Relaxed structures from a DFT study of gaseous Ru(CO)(N2); name: carbonyl(dinitrogen)ruthenium

They can include metastable forms and fragments. An ion may have rearranged or come apart. Learned potentials proposed many of the starting structures.

The neutral form of Ru(CO)(N2) (1 C, 2 N, 1 O and 1 Ru atoms, triplet), relaxed in ωB97X-D3(BJ):
5
pbc="F F F"
Ru 0.054 -0.005 0.019
C 1.815 -0.154 0.66
O 2.888 -0.246 1.051
N -1.865 0.159 -0.678
N -2.892 0.246 -1.052

The cation of Ru(CO)(N2) (1 C, 2 N, 1 O and 1 Ru atoms, charge +1, quartet), relaxed in ωB97X-D3(BJ):
5
pbc="F F F"
Ru 0.055 -0.004 0.02
C 1.906 -0.14 0.706
O 2.956 -0.217 1.096
N -1.949 0.143 -0.722
N -2.969 0.217 -1.1

The anion of Ru(CO)(N2) (1 C, 2 N, 1 O and 1 Ru atoms, charge -1, doublet), relaxed in ωB97X-D3(BJ):
5
pbc="F F F"
Ru 0.036 -0.027 0.008
C 1.763 -0.143 0.633
O 2.858 -0.208 1.031
N -1.809 0.14 -0.65
N -2.849 0.238 -1.021
